Relaxed structures from a DFT study of these cases:
- the reaction [C4H9S]* + Ru(EtCp)2 → EtCp* + [C4H9S]Ru(EtCp) (Ru(EtCp)2 = bis(ethylcyclopentadienyl)ruthenium) at a full inhibitor layer of butanethiol (bound by BuSH + OH* → C4H9S* + H2O; 2.7 per nm²), less one molecule per cell, on amorphous TiO2 with 4.1 OH per nm²
- the reaction O-H* + Ru(EtCp)2 → O-Ru(EtCp)* + EtCpH (Ru(EtCp)2 = bis(ethylcyclopentadienyl)ruthenium) at a full inhibitor layer of butanethiol (bound by BuSH + OH* → C4H9S* + H2O; 2.7 per nm²), less one molecule per cell, on amorphous TiO2 with 4.1 OH per nm²
- the reaction O-H* + Ru(EtCp)2 → O-Ru(EtCp)* + EtCpH (Ru(EtCp)2 = bis(ethylcyclopentadienyl)ruthenium) at a full inhibitor layer of butanethiol (bound by BuSH + OH* → C4H9S* + H2O; 2.7 per nm²) on amorphous TiO2 with 4.1 OH per nm²
- the reaction [C4H9S]* + Ru(EtCp)2 → EtCp* + [C4H9S]Ru(EtCp) (Ru(EtCp)2 = bis(ethylcyclopentadienyl)ruthenium) at a full inhibitor layer of butanethiol (bound by BuSH + OH* → C4H9S* + H2O; 2.7 per nm²) on amorphous TiO2 with 4.1 OH per nm²
- bis(ethylcyclopentadienyl)ruthenium adsorbed on a full inhibitor layer of butanethiol (bound by BuSH + OH* → C4H9S* + H2O; 2.7 per nm²) on amorphous TiO2 with 4.1 OH per nm²
- bis(ethylcyclopentadienyl)ruthenium adsorbed on a full inhibitor layer of butanethiol (bound by BuSH + OH* → C4H9S* + H2O; 2.7 per nm²), less one molecule per cell, on amorphous TiO2 with 4.1 OH per nm²

They can include metastable forms and reference structures, such as a clean host or a free molecule. Learned potentials proposed many of the starting structures, and made any amorphous part.

A slab (C30H56O71RuS4Ti36), relaxed in r2SCAN+rVV10 with the first 47 atoms held:
198
Lattice="13 0 0 -6.5 11.2583 0 0 0 32.5" pbc="T T F"
O 7.145 3.862 6
O -3.152 5.491 6.403
O 4.19 3.112 6.476
O 3.922 0.177 6.751
Ti 8.773 4.061 6.781
O -2.293 8.465 6.923
O 9.6 2.466 7.042
Ti 5.65 3.967 7.07
Ti -2.344 6.75 7.476
Ti 3.905 1.723 7.724
O 5.365 5.664 7.66
Ti -2.189 10.043 7.885
O -0.652 6.258 7.987
Ti 9.406 1.253 8.396
O 8.118 4.448 8.43
O 4.618 8.38 8.356
O 4.009 11.092 8.418
O 5.609 2.754 8.466
O 7.615 0.843 8.588
O 2.293 1.978 8.579
O -0.467 9.516 8.633
O -3.709 9.711 8.83
Ti 5.281 6.845 9.042
O 4.681 0.531 9.054
O -3.212 6.684 9.059
O 7.301 7.459 9.077
O 1.489 4.777 9.332
O 6.505 10.214 9.358
Ti 4.756 9.804 9.48
Ti 6.247 1.338 9.596
Ti 8.244 5.801 9.605
Ti 0.101 5.889 9.558
Ti -5.105 9.102 9.731
O 9.809 2.031 9.945
O 3.756 6.204 9.909
Ti 1.299 1.832 10.098
Ti 0.307 9.35 10.187
O 2.165 9.78 10.227
O -0.526 1.768 10.281
O 6.402 5.481 10.282
O 0.693 7.411 10.531
Ti 2.87 4.807 10.566
O -1.097 5.112 10.661
O 4.293 3.589 10.766
O 5.373 8.192 10.752
O -0.17 11.157 10.923
O 1.778 0.325 10.963
O 6.788 2.591 11.11
Ti 10.989 1.41 11.187
O 8.916 5.065 11.165
O 4.39 10.719 11.239
O -1.356 8.966 11.322
O 1.806 3.073 11.353
Ti 5.789 4.263 11.449
O -4.387 8.704 11.419
Ti -2.44 4.938 11.848
Ti 2.681 10.139 11.958
O 1.928 5.524 12.089
O 8.799 0.713 12.185
O 10.695 3.043 12.151
O 4.603 5.626 12.297
Ti 1.526 7.308 12.277
O 3.133 8.14 12.298
Ti -2.838 8.553 12.315
Ti 5.065 7.53 12.365
O 0.953 9.356 12.458
O -2.394 6.749 12.551
Ti 2.19 0.083 12.726
Ti 7.47 1.827 12.702
Ti -0.717 10.441 12.681
O -2.692 10.543 12.762
O 11.941 1.169 13.018
O 6.774 6.889 13.026
Ti 1.851 3.367 13.233
O 6.141 0.823 13.394
O 6.132 3.968 13.379
O 5.565 8.972 13.44
O 2.241 1.632 13.613
O -5.517 10.314 13.615
O -2.161 4.733 13.803
Ti -1.491 2.943 13.882
O 0.551 6.898 13.895
Ti 5.549 10.832 13.904
O 8.305 2.836 14.008
O 0.251 3.602 13.974
H 0.297 5.966 13.997
Ti 7.329 8.271 14.019
O 3.636 10.445 13.954
Ti 4.638 5.093 14.123
O -3.762 8.133 14.061
O -1.069 9.248 14.12
O 3.156 4.097 14.284
Ti -2.883 6.404 14.443
O 4.162 6.848 14.497
Ti 7.317 4.302 14.967
O 8.618 5.538 15.108
O 8.13 0.357 15.238
O 10.594 2.335 15.285
Ti -0.253 8.215 15.302
H 4.475 2.159 15.446
O 1.473 8.9 15.491
O 5.83 5.2 15.585
O -1.604 6.869 15.559
Ti 2.804 10.102 15.558
Ti 8.835 1.872 15.733
O 6.747 7.925 15.693
H -4.434 11.216 15.785
S 12.727 0.428 15.927
Ti 4.98 7.46 16.032
O 4.159 9.01 16.263
O 7.542 3.055 16.383
H 1.911 5.616 16.405
C 4.673 2.174 16.511
H -5.313 9.86 16.523
C -5.207 10.944 16.508
H 6.252 0.71 16.722
H 0.658 3.348 16.654
H 3.848 4.095 17.137
H 0.528 6.452 17.125
C 5.358 1.08 17.231
H -0.713 4.308 17.198
H 4.707 0.19 17.27
C 4.358 3.175 17.374
C 1.478 5.949 17.356
S 9.933 0.52 17.503
C 0.189 3.788 17.538
H -2.79 7.924 17.496
H 2.29 7.944 17.531
S -0.611 8.962 17.507
H 8.37 5.92 17.673
H 1.825 1.296 17.837
C 1.642 0.217 17.889
S 4.151 6.494 18.024
C 2.382 6.977 18.02
H 1.421 10.552 18.148
H -0.121 2.966 18.187
C 1.135 4.753 18.237
H 6.11 9.423 18.164
H -3.9 11.012 18.155
Ru 6.853 3.526 18.329
C -2.174 8.409 18.257
H 9.701 3.672 18.398
H 2.053 4.234 18.538
C 8.129 5.265 18.498
C 5.534 1.617 18.633
H -2.7 9.311 18.582
C 4.813 2.82 18.714
C 2.221 11.082 18.677
H -0.283 0.51 18.807
C 8.841 4.101 18.896
H 7.599 9.043 19.044
C 6.718 9.694 19.03
C -5.885 11.165 18.976
H -1.723 6.48 19.102
H 2.093 7.105 19.066
H 3.459 9.37 19.073
H 8.256 0.662 19.195
H 0.677 5.127 19.161
H 6.255 6.167 19.341
C 7.001 5.387 19.383
C -1.942 7.495 19.456
H -0.313 11.028 19.471
H 4.411 3.264 19.615
C 2.941 10.15 19.643
C 5.75 0.707 19.818
H -4.047 7.266 19.848
H 1.029 0.222 19.94
H 6.124 9.473 19.919
H -2.784 11.197 19.924
C 8.153 3.5 20.001
H -1.052 7.829 20
H 1.198 8.99 20.119
H 3.725 10.711 20.165
C 7.034 4.33 20.347
C -3.134 7.482 20.408
H 6.469 1.145 20.518
H 8.462 2.602 20.518
C 4.459 0.396 20.58
H 4.4 5.183 20.697
C 2.002 9.505 20.656
H -3.264 8.489 20.823
H 4.01 1.298 21
H 3.236 7.752 20.969
H -2.876 5.459 21.134
H 1.519 10.281 21.261
H -1.845 10.96 21.4
H 5.726 3.147 21.544
C 6.135 4.163 21.533
C -2.976 6.471 21.534
C 5.012 5.191 21.601
C 2.74 8.526 21.561
H 5.415 6.2 21.704
H -2.084 6.681 22.13
H 3.513 9.036 22.141
H 9.162 6.48 22.205
H 2.064 8.034 22.263
H 6.754 4.238 22.434
H 4.365 4.999 22.458

A slab (C23H46O71RuS4Ti36), relaxed in r2SCAN+rVV10 with the first 47 atoms held:
181
Lattice="13 0 0 -6.5 11.2583 0 0 0 32.5" pbc="T T F"
O 7.145 3.862 6
O -3.152 5.491 6.403
O 4.19 3.112 6.476
O 3.922 0.177 6.751
Ti 8.773 4.061 6.781
O -2.293 8.465 6.923
O 9.6 2.466 7.042
Ti 5.65 3.967 7.07
Ti -2.344 6.75 7.476
Ti 3.905 1.723 7.724
O 5.365 5.664 7.66
Ti -2.189 10.043 7.885
O -0.652 6.258 7.987
Ti 9.406 1.253 8.396
O 8.118 4.448 8.43
O 4.618 8.38 8.356
O 4.009 11.092 8.418
O 5.609 2.754 8.466
O 7.615 0.843 8.588
O 2.293 1.978 8.579
O -0.467 9.516 8.633
O -3.709 9.711 8.83
Ti 5.281 6.845 9.042
O 4.681 0.531 9.054
O -3.212 6.684 9.059
O 7.301 7.459 9.077
O 1.489 4.777 9.332
O 6.505 10.214 9.358
Ti 4.756 9.804 9.48
Ti 6.247 1.338 9.596
Ti 8.244 5.801 9.605
Ti 0.101 5.889 9.558
Ti -5.105 9.102 9.731
O 9.809 2.031 9.945
O 3.756 6.204 9.909
Ti 1.299 1.832 10.098
Ti 0.307 9.35 10.187
O 2.165 9.78 10.227
O -0.526 1.768 10.281
O 6.402 5.481 10.282
O 0.693 7.411 10.531
Ti 2.87 4.807 10.566
O -1.097 5.112 10.661
O 4.293 3.589 10.766
O 5.373 8.192 10.752
O -0.17 11.157 10.923
O 1.778 0.325 10.963
O 6.783 2.581 11.124
Ti 10.988 1.412 11.191
O 8.914 5.069 11.167
O 4.397 10.718 11.241
O -1.383 8.984 11.255
O 1.812 3.074 11.352
Ti 5.78 4.269 11.449
O -4.391 8.75 11.431
Ti -2.436 4.949 11.845
Ti 2.69 10.115 11.957
O 1.922 5.525 12.084
O 8.819 0.703 12.164
O 10.704 3.057 12.151
O 4.592 5.6 12.334
Ti 1.511 7.301 12.29
O 3.127 8.126 12.307
Ti -2.817 8.59 12.31
Ti 5.061 7.506 12.361
O 0.943 9.362 12.441
O -2.395 6.775 12.52
Ti -0.727 10.459 12.642
Ti 2.163 0.069 12.73
Ti 7.492 1.796 12.691
O -2.692 10.593 12.735
O 11.915 1.174 13.04
O 6.763 6.872 13.043
Ti 1.861 3.357 13.231
O 6.161 0.8 13.399
O 6.131 3.98 13.375
O 5.557 8.963 13.413
O 2.211 1.623 13.607
O -5.543 10.322 13.66
O -2.107 4.773 13.793
O 8.354 2.867 13.94
Ti -1.486 2.962 13.879
O 0.551 6.907 13.909
O -1.173 9.112 13.937
Ti 5.508 10.816 13.904
O 0.258 3.592 13.967
H 0.316 5.973 14.03
Ti 7.304 8.269 14.033
O 3.624 10.413 13.961
O -3.782 8.15 14.055
Ti 4.654 5.068 14.188
O 3.167 4.092 14.285
Ti -2.845 6.464 14.404
O 4.2 6.831 14.513
Ti 7.403 4.316 14.817
O 8.647 5.601 14.967
O 8.192 0.449 15.129
O 10.592 2.407 15.317
Ti -0.351 8.283 15.274
O 1.392 8.986 15.421
O -1.62 6.926 15.617
Ti 2.726 10.14 15.567
Ti 8.857 1.942 15.74
O 5.868 5.082 15.693
O 6.678 7.94 15.698
H -4.614 11.099 15.867
S 12.552 0.367 15.99
Ti 4.901 7.486 16.078
O 7.569 3.17 16.335
H 1.588 5.778 16.331
O 4.048 9.002 16.32
H 0.269 3.5 16.509
C -5.377 10.93 16.628
H -5.502 9.856 16.764
H -1.012 4.535 17.125
H 0.321 6.641 17.223
H 8.315 7.166 17.2
S -0.857 9.502 17.214
C 1.242 6.05 17.336
C -0.145 3.935 17.42
Ru 6.977 4.745 17.54
S 9.626 0.539 17.632
H 9.76 4.909 17.636
H 2.272 7.934 17.592
H -2.999 8.464 17.612
H 1.662 1.429 17.739
H 7.215 0.246 17.915
C 1.496 0.365 17.93
S 3.983 6.266 17.879
H -0.499 3.112 18.044
C 8.126 6.427 17.962
C 2.276 6.931 18.014
C 0.888 4.798 18.129
C 8.881 5.221 18.185
C -2.159 8.754 18.244
H -4.038 11.205 18.239
H 1.801 4.22 18.315
H -1.627 6.682 18.462
H 6.048 9.576 18.482
C 8.055 0.435 18.586
H 12.566 0.744 18.81
C 7.039 6.447 18.89
H -2.506 9.557 18.901
H 7.903 1.415 19.046
H 6.291 7.215 18.995
C 0.478 0.191 19.056
H 0.51 5.108 19.111
H 2.059 7.014 19.084
C -1.651 7.585 19.081
H 1.751 9.636 19.148
C 8.232 4.488 19.231
C 6.616 9.993 19.318
H -0.613 7.783 19.373
H 7.513 9.381 19.464
H 8.547 3.531 19.619
C 7.081 5.238 19.648
C 1.649 10.606 19.645
H 5.521 2.928 19.785
H 0.885 0.645 19.965
H -0.467 10.423 19.952
H -3.536 7.234 20.074
H 5.993 9.893 20.209
H 2.557 10.753 20.24
C -2.48 7.344 20.338
H -2.074 5.22 20.481
H 5.14 5.343 20.458
C 0.43 10.578 20.561
C 5.851 3.321 20.749
C 6.078 4.827 20.674
H 6.812 0.295 21.045
H 6.761 2.792 21.034
H -2.415 8.231 20.979
C -2.009 6.116 21.105
H 0.654 8.506 21.157
H -0.965 6.225 21.413
H 5.085 3.084 21.489
H 6.425 5.198 21.647
C 0.539 9.489 21.62
H -2.606 5.944 22.002
H -0.346 9.455 22.259
H 1.409 9.652 22.262

A slab (C16H38O71S4Ti36), relaxed in r2SCAN+rVV10 with the first 47 atoms held:
165
Lattice="13 0 0 -6.5 11.2583 0 0 0 30" pbc="T T F"
O 7.145 3.862 6
O -3.152 5.491 6.403
O 4.19 3.112 6.476
O 3.922 0.177 6.751
Ti 8.773 4.061 6.781
O -2.293 8.465 6.923
O 9.6 2.466 7.042
Ti 5.65 3.967 7.07
Ti -2.344 6.75 7.475
Ti 3.905 1.723 7.724
O 5.365 5.664 7.66
Ti -2.189 10.043 7.885
O -0.652 6.258 7.987
Ti 9.406 1.253 8.396
O 8.118 4.448 8.43
O 4.618 8.38 8.356
O 4.009 11.092 8.418
O 5.609 2.754 8.466
O 7.615 0.843 8.588
O 2.293 1.978 8.579
O -0.467 9.516 8.633
O -3.709 9.711 8.83
Ti 5.281 6.845 9.042
O 4.681 0.531 9.054
O -3.212 6.684 9.059
O 7.301 7.459 9.077
O 1.489 4.777 9.332
O 6.505 10.214 9.357
Ti 4.756 9.804 9.48
Ti 6.247 1.338 9.596
Ti 8.244 5.801 9.605
Ti 0.101 5.889 9.558
Ti -5.105 9.102 9.731
O 9.809 2.031 9.945
O 3.756 6.204 9.909
Ti 1.299 1.832 10.098
Ti 0.307 9.35 10.187
O 2.165 9.78 10.227
O -0.526 1.768 10.281
O 6.402 5.481 10.282
O 0.693 7.411 10.531
Ti 2.87 4.807 10.566
O -1.097 5.112 10.661
O 4.293 3.589 10.766
O 5.373 8.192 10.752
O -0.17 11.157 10.923
O 1.778 0.325 10.963
O 6.789 2.581 11.092
Ti 10.989 1.415 11.198
O 8.912 5.054 11.161
O 1.802 3.091 11.326
O -1.346 8.968 11.331
O 4.387 10.72 11.252
Ti 5.797 4.264 11.45
O -4.419 8.725 11.429
Ti -2.44 4.935 11.84
Ti 2.684 10.122 11.94
O 1.943 5.518 12.1
O 8.815 0.705 12.204
O 10.688 3.043 12.164
O 4.647 5.618 12.312
Ti 1.537 7.313 12.288
O 3.142 8.163 12.33
Ti -2.866 8.56 12.296
Ti 5.095 7.535 12.385
O 0.958 9.345 12.448
O -2.396 6.763 12.515
Ti 2.19 0.089 12.728
Ti 7.485 1.834 12.679
Ti -0.725 10.397 12.676
O -2.686 10.538 12.754
O 6.81 6.955 12.988
O 11.911 1.178 13.068
Ti 1.876 3.413 13.2
O 6.216 3.941 13.358
O 5.553 9.011 13.448
O 6.275 0.751 13.462
O 2.275 1.666 13.535
O -5.521 10.362 13.66
O -2.127 4.754 13.781
Ti -1.462 2.961 13.892
O 0.588 6.948 13.903
O 0.269 3.599 13.953
H 0.325 6.021 14.024
O -3.717 8.186 14.043
Ti 7.346 8.324 14.017
Ti 5.515 10.84 13.983
O 8.305 2.701 14.101
Ti 4.704 5.053 14.136
O -1.011 9.315 14.167
O 3.623 10.508 14.154
O 3.185 4.104 14.255
Ti -2.837 6.441 14.405
O 4.269 6.819 14.487
H 7.22 0.34 14.903
Ti 7.421 4.301 15.005
O 8.621 5.612 14.97
H 4.494 2.205 15.448
O 10.658 2.442 15.371
Ti -0.255 8.262 15.394
O 7.986 0.355 15.511
O -1.549 6.87 15.524
O 5.909 5.142 15.586
O 1.485 8.88 15.611
O 6.79 7.949 15.673
Ti 8.95 1.988 15.841
Ti 2.849 10.013 15.754
H 2.023 1.705 15.85
H -4.79 10.382 15.868
H -2.623 11.161 15.971
S 12.624 0.316 16.072
Ti 5.06 7.368 16.067
H 0.308 4.09 16.377
O 4.136 8.866 16.389
C 4.609 1.855 16.478
O 7.969 3.306 16.499
H 5.653 1.57 16.631
C -5.191 11.084 16.597
C 3.686 0.67 16.731
C 2.207 1.055 16.706
H 1.774 6.216 16.653
H -3.099 8.614 16.811
H 4.393 2.697 17.142
C 0.168 4.117 17.46
H 8.389 6.796 17.505
S -0.831 9.08 17.492
H -5.3 10.556 17.546
S 9.755 0.419 17.636
H 1.949 1.632 17.599
H 3.933 0.208 17.689
H -0.724 4.716 17.664
C 1.627 6.156 17.74
H -0.037 3.095 17.787
C -2.575 8.592 17.769
H 7.36 0.138 17.948
H 2.281 4.113 17.905
S 4.417 6.121 17.914
H -2.161 6.491 17.873
H 0.729 6.741 17.978
C 1.392 4.707 18.145
H 2.818 7.899 18.244
C 2.804 6.827 18.437
C -2.726 7.236 18.439
H -3.008 9.377 18.394
C 8.811 6.806 18.517
C 8.207 0.269 18.622
H 9.206 4.678 18.598
H 7.803 2.358 18.943
H 8.234 7.55 19.078
H 1.271 4.663 19.233
H 7.595 5.125 19.157
C 8.643 5.432 19.153
H 1.812 10.607 19.203
H 5.277 1.885 19.346
H 5.518 0.136 19.376
H -2.285 7.272 19.442
C 8.034 1.472 19.543
H 2.742 6.676 19.517
C 5.554 1.043 19.985
H 8.982 1.672 20.05
H 9.003 5.428 20.185
C 6.938 1.253 20.586
H 4.796 0.949 20.764
H 7.204 0.394 21.212
H 6.921 2.124 21.249

A slab (C19H38O71S3Ti36), relaxed in r2SCAN+rVV10 with the first 47 atoms held:
167
Lattice="13 0 0 -6.5 11.2583 0 0 0 32.5" pbc="T T F"
O 7.145 3.862 6
O -3.152 5.491 6.403
O 4.19 3.112 6.476
O 3.922 0.177 6.751
Ti 8.773 4.061 6.781
O -2.293 8.465 6.923
O 9.6 2.466 7.042
Ti 5.65 3.967 7.07
Ti -2.344 6.75 7.476
Ti 3.905 1.723 7.724
O 5.365 5.664 7.66
Ti -2.189 10.043 7.885
O -0.652 6.258 7.987
Ti 9.406 1.253 8.396
O 8.118 4.448 8.43
O 4.618 8.38 8.356
O 4.009 11.092 8.418
O 5.609 2.754 8.466
O 7.615 0.843 8.588
O 2.293 1.978 8.579
O -0.467 9.516 8.633
O -3.709 9.711 8.83
Ti 5.281 6.845 9.042
O 4.681 0.531 9.054
O -3.212 6.684 9.059
O 7.301 7.459 9.077
O 1.489 4.777 9.332
O 6.505 10.214 9.358
Ti 4.756 9.804 9.48
Ti 6.247 1.338 9.596
Ti 8.244 5.801 9.605
Ti 0.101 5.889 9.558
Ti -5.105 9.102 9.731
O 9.809 2.031 9.945
O 3.756 6.204 9.909
Ti 1.299 1.832 10.098
Ti 0.307 9.35 10.187
O 2.165 9.78 10.227
O -0.526 1.768 10.281
O 6.402 5.481 10.282
O 0.693 7.411 10.531
Ti 2.87 4.807 10.566
O -1.097 5.112 10.661
O 4.293 3.589 10.766
O 5.373 8.192 10.752
O -0.17 11.157 10.923
O 1.778 0.325 10.963
O 6.782 2.587 11.04
Ti 10.988 1.413 11.193
O 8.913 5.037 11.154
O 1.808 3.079 11.343
O 4.385 10.718 11.253
Ti 5.807 4.262 11.442
O -4.416 8.717 11.416
O -1.342 8.967 11.374
Ti -2.444 4.925 11.839
Ti 2.664 10.187 11.959
O 8.769 0.747 12.144
O 1.969 5.523 12.101
O 10.715 3.039 12.156
Ti 1.55 7.311 12.278
Ti -2.889 8.551 12.309
O 4.692 5.615 12.398
Ti 5.09 7.532 12.371
O 3.154 8.135 12.379
O -2.425 6.751 12.521
O 0.963 9.352 12.461
Ti 2.16 0.052 12.723
Ti 7.436 1.898 12.675
Ti -0.727 10.395 12.686
O -2.703 10.521 12.786
O 6.806 6.955 13.023
O 11.926 1.166 13.062
Ti 1.885 3.367 13.215
O 6.388 3.874 13.258
O 6.256 0.788 13.442
O 5.486 8.954 13.529
O 2.189 1.612 13.574
O -5.581 10.301 13.59
O -2.192 4.725 13.795
Ti -1.436 2.956 13.886
H 0.268 5.974 13.946
O 0.543 6.903 13.863
O 0.274 3.643 13.956
O -3.75 8.188 14.047
O 3.555 10.578 14.022
Ti 5.49 10.822 13.977
O 8.386 2.607 14.133
Ti 7.299 8.291 14.089
O 3.252 4.003 14.227
Ti 4.763 4.976 14.214
O -0.966 9.393 14.245
Ti -2.899 6.428 14.402
H 7.217 0.375 14.894
O 4.349 6.616 14.853
Ti 7.522 4.176 14.984
O 8.548 5.652 14.997
Ti -0.218 8.192 15.336
O 10.757 2.377 15.384
O 7.952 0.339 15.539
O -1.587 6.877 15.484
O 1.543 8.786 15.502
O 5.907 4.576 15.624
Ti 2.796 10.03 15.631
H -4.673 10.423 15.637
O 6.762 7.921 15.762
Ti 9.049 1.926 15.862
S 12.755 0.345 16.018
H 2.276 1.637 16.015
H 4.669 2.191 16.053
H -2.47 11.036 16.057
O 4.224 9.092 16.191
Ti 5.04 7.498 16.352
O 8.174 3.287 16.531
C -5.083 10.988 16.473
C 2.344 0.889 16.808
C 3.793 0.416 16.918
H 5.805 1.228 17.005
C 4.772 1.58 16.953
H -2.829 8.117 17.295
H -5.202 10.302 17.312
H 4.209 4.765 17.389
S 9.766 0.332 17.632
S -0.511 8.711 17.594
H 2.023 1.376 17.735
H 4.599 2.23 17.816
C 4.461 5.721 17.821
H -1.485 5.994 17.8
H -2.58 11.04 17.802
H 9.043 5.986 17.898
H 2.502 6.787 17.905
H 0.922 11.007 17.868
H 6.675 5.588 18.021
C 3.565 6.775 18.101
C -2.118 8.018 18.119
C 5.766 6.155 18.16
H 7.617 8.311 18.418
C 8.197 0.076 18.563
H 7.542 2.118 18.623
H 10.232 3.875 18.578
C -2.006 6.569 18.57
C 4.315 7.849 18.632
H 5.956 10.259 18.645
C 5.679 7.478 18.674
C -3.372 5.944 18.826
H -2.47 8.651 18.939
H 3.927 8.825 18.88
C 6.814 8.324 19.164
H 1.894 10.501 19.243
C 7.746 1.306 19.328
C 9.719 4.505 19.309
H 5.727 0.591 19.497
H 8.727 4.079 19.468
H -1.39 6.518 19.474
C 6.417 9.757 19.498
H 9.085 6.544 19.563
H -5.709 10.337 19.801
H 8.553 1.656 19.982
C 6.491 1.026 20.15
H 5.704 3.044 20.054
H 7.236 7.845 20.054
H 10.27 4.44 20.25
H 5.701 9.786 20.322
C 5.953 2.291 20.807
H 6.711 0.27 20.911
H 5.054 2.089 21.39
H 6.695 2.73 21.478

A molecule (C11H18RuS), relaxed in r2SCAN+rVV10:
31
C11H18RuS
C 1.974 -3.034 0.331
C 1.116 -2.048 -0.448
C 1.316 -2.164 -1.953
C 0.449 -1.212 -2.765
S 0.892 0.548 -2.515
H 1.746 -4.065 0.053
H 3.036 -2.867 0.132
H 1.82 -2.938 1.407
H 1.344 -1.024 -0.142
H 0.056 -2.211 -0.216
H 2.369 -1.991 -2.197
H 1.086 -3.188 -2.274
H -0.605 -1.32 -2.504
H 0.56 -1.407 -3.833
Ru -0.164 1.887 -1.152
C -1.706 1.022 -0.08
C -0.769 1.616 0.848
C -0.044 0.916 1.947
C -0.839 0.95 3.255
C -0.774 3.032 0.605
C -1.662 3.312 -0.467
C -2.238 2.074 -0.907
H -1.964 -0.026 -0.128
H 0.144 -0.119 1.653
H 0.933 1.386 2.093
H -1.81 0.467 3.131
H -1.019 1.978 3.574
H -0.301 0.435 4.052
H -0.151 3.751 1.116
H -1.839 4.28 -0.91
H -2.956 1.96 -1.705

A slab (C26H48O72RuS3Ti36), relaxed in r2SCAN+rVV10 with the first 47 atoms held:
186
Lattice="13 0 0 -6.5 11.2583 0 0 0 32.5" pbc="T T F"
O 7.145 3.862 6
O -3.152 5.491 6.403
O 4.19 3.112 6.476
O 3.922 0.177 6.751
Ti 8.773 4.061 6.781
O -2.293 8.465 6.923
O 9.6 2.466 7.042
Ti 5.65 3.967 7.07
Ti -2.344 6.75 7.476
Ti 3.905 1.723 7.724
O 5.365 5.664 7.66
Ti -2.189 10.043 7.885
O -0.652 6.258 7.987
Ti 9.406 1.253 8.396
O 8.118 4.448 8.43
O 4.618 8.38 8.356
O 4.009 11.092 8.418
O 5.609 2.754 8.466
O 7.615 0.843 8.588
O 2.293 1.978 8.579
O -0.467 9.516 8.633
O -3.709 9.711 8.83
Ti 5.281 6.845 9.042
O 4.681 0.531 9.054
O -3.212 6.684 9.059
O 7.301 7.459 9.077
O 1.489 4.777 9.332
O 6.505 10.214 9.358
Ti 4.756 9.804 9.48
Ti 6.247 1.338 9.596
Ti 8.244 5.801 9.605
Ti 0.101 5.889 9.558
Ti -5.105 9.102 9.731
O 9.809 2.031 9.945
O 3.756 6.204 9.909
Ti 1.299 1.832 10.098
Ti 0.307 9.35 10.187
O 2.165 9.78 10.227
O -0.526 1.768 10.281
O 6.402 5.481 10.282
O 0.693 7.411 10.531
Ti 2.87 4.807 10.566
O -1.097 5.112 10.661
O 4.293 3.589 10.766
O 5.373 8.192 10.752
O -0.17 11.157 10.923
O 1.778 0.325 10.963
O 6.789 2.584 11.068
Ti 10.991 1.418 11.197
O 8.913 5.045 11.157
O 1.804 3.087 11.332
O -1.359 8.97 11.331
O 4.381 10.726 11.251
O -4.431 8.723 11.43
Ti 5.8 4.266 11.45
Ti -2.44 4.933 11.84
Ti 2.677 10.13 11.943
O 1.96 5.519 12.104
O 8.78 0.699 12.195
O 10.697 3.04 12.17
O 4.675 5.624 12.336
Ti 1.534 7.311 12.289
Ti -2.881 8.558 12.299
Ti 5.091 7.538 12.386
O 3.143 8.159 12.352
O 0.948 9.344 12.44
O -2.424 6.762 12.513
Ti 2.182 0.095 12.728
Ti 7.446 1.837 12.666
Ti -0.741 10.396 12.665
O -2.704 10.537 12.75
O 6.81 6.966 13.01
O 11.943 1.174 13.073
Ti 1.901 3.416 13.206
O 6.278 3.919 13.329
O 6.209 0.781 13.43
O 2.276 1.663 13.548
O 5.541 9.014 13.469
O -5.53 10.363 13.666
O -2.115 4.762 13.781
Ti -1.437 2.974 13.891
O 0.543 6.925 13.872
O 0.297 3.614 13.956
H 0.265 5.999 13.971
O -3.737 8.188 14.05
Ti 7.332 8.326 14.044
Ti 5.535 10.85 13.994
O 8.338 2.648 14.092
O 3.622 10.53 14.118
O 3.234 4.089 14.246
Ti 4.755 5.038 14.167
O -1.029 9.341 14.172
Ti -2.859 6.439 14.411
O 4.312 6.793 14.56
H 7.082 0.321 14.915
Ti 7.472 4.23 15.025
O 8.618 5.599 14.996
O 10.698 2.434 15.357
Ti -0.256 8.262 15.367
O 7.88 0.317 15.475
O -1.578 6.895 15.523
O 1.5 8.849 15.471
H 4.559 2.275 15.632
O 5.935 4.964 15.612
O 6.756 7.965 15.707
Ti 2.794 10.057 15.684
Ti 8.982 1.883 15.766
H -4.673 10.461 15.823
H 2.129 1.737 15.909
S 12.696 0.29 16.113
Ti 5.014 7.479 16.123
H -2.497 11.21 16.197
H 0.096 4.858 16.28
O 4.069 8.964 16.445
O 8.074 3.212 16.498
C -5.094 11.102 16.597
C 4.66 1.937 16.667
C 2.265 1.092 16.778
H 5.704 1.669 16.845
O 9.699 0.374 16.885
C 3.748 0.743 16.913
H 1.817 6.651 16.905
H -2.993 8.763 16.874
H 0.144 3.283 17.065
H 2.409 4.291 17.207
C 0.25 4.357 17.24
H 10.569 0.415 17.315
H 4.422 2.784 17.317
S -0.682 9.083 17.494
H -5.172 10.512 17.514
H 1.925 1.661 17.649
H 8.331 7.18 17.658
C 1.61 4.716 17.823
H -2.231 6.551 17.842
C -2.443 8.687 17.816
H 3.948 0.325 17.904
H -0.561 4.674 17.902
S 4.598 6.132 17.944
C 1.79 6.226 17.918
H 0.913 6.665 18.409
H 8.911 4.906 18.485
C -2.678 7.333 18.462
H -2.808 9.484 18.468
H 9.621 2.55 18.605
C 8.827 7.062 18.629
H 5.027 9.956 18.622
C 3.017 6.701 18.681
H 7.207 2.855 18.85
H 1.719 4.273 18.821
H 3.039 7.787 18.753
H 2.321 10.186 18.768
H -0.76 2.363 19.238
C 8.545 5.67 19.175
H 7.306 1.152 19.302
H 7.474 5.508 19.309
H 8.389 7.821 19.288
H -2.174 7.294 19.434
C 4.434 9.992 19.525
C 10.029 2.443 19.599
C 3.008 10.097 19.598
C 7.012 2.145 19.654
H 3.015 6.3 19.698
H 5.935 2.138 19.832
C 11.415 2.354 19.936
H 9.042 5.51 20.136
H 0.609 8.242 20.414
Ru 10.39 0.546 20.609
C 9.257 2.405 20.804
C 7.769 2.521 20.923
C 4.93 9.901 20.86
H 0.586 10.691 20.871
C 2.615 10.068 20.972
H 5.967 9.808 21.146
H 7.518 3.554 21.196
C 11.512 2.259 21.357
C 0.635 8.613 21.441
C 1.211 10.031 21.48
C 3.813 9.948 21.749
H 7.439 1.897 21.76
H -0.384 8.591 21.833
H -0.576 2.178 21.927
C 10.186 2.291 21.888
H 1.244 7.928 22.035
H 1.184 10.421 22.501
H 3.856 9.901 22.827
H 9.92 2.239 22.934
